Relaxed crystal structures

LaRh3Cu2 (P6/mmm), relaxed in r2SCAN+rVV10:
{"group": "P6/mmm", "cell": {"a": 5.302, "c": 4.02}, "sites": [["La", "1a", 0, 0, 0], ["Rh", "3g", 0.5, 0, 0.5], ["Cu", "2c", "1/3", "2/3", 0]]}

BaCu2Al3 (Cmcm), relaxed in r2SCAN+rVV10:
{"group": "Cmcm", "cell": {"a": 10.854, "b": 8.069, "c": 5.168}, "sites": [["Ba", "4c", 0, 0.1469, 0.25], ["Cu", "8e", 0.3026, 0, 0], ["Al", "4c", 0, 0.5736, 0.25], ["Al", "8g", 0.2018, 0.7712, 0.25]]}

BaCu2Al3 (P6/mmm), relaxed in r2SCAN+rVV10:
{"group": "P6/mmm", "cell": {"a": 5.642, "c": 4.132}, "sites": [["Ba", "1a", 0, 0, 0], ["Cu", "2c", "1/3", "2/3", 0], ["Al", "3g", 0.5, 0, 0.5]]}

SrCu2Ga3 (Cmcm), relaxed in r2SCAN+rVV10:
{"group": "Cmcm", "cell": {"a": 10.272, "b": 8.087, "c": 5.087}, "sites": [["Sr", "4c", 0, 0.1656, 0.25], ["Cu", "8e", 0.2923, 0, 0], ["Ga", "4c", 0, 0.5715, 0.25], ["Ga", "8g", 0.1921, 0.7752, 0.25]]}

SrCu2Ga3 (P6/mmm), relaxed in r2SCAN+rVV10:
{"group": "P6/mmm", "cell": {"a": 5.424, "c": 4.068}, "sites": [["Sr", "1a", 0, 0, 0], ["Cu", "2c", "1/3", "2/3", 0], ["Ga", "3g", 0.5, 0, 0.5]]}

SrPt3Cu2 (P6/mmm), relaxed in r2SCAN+rVV10:
{"group": "P6/mmm", "cell": {"a": 5.401, "c": 4.081}, "sites": [["Sr", "1a", 0, 0, 0], ["Pt", "3g", 0.5, 0, 0.5], ["Cu", "2c", "1/3", "2/3", 0]]}
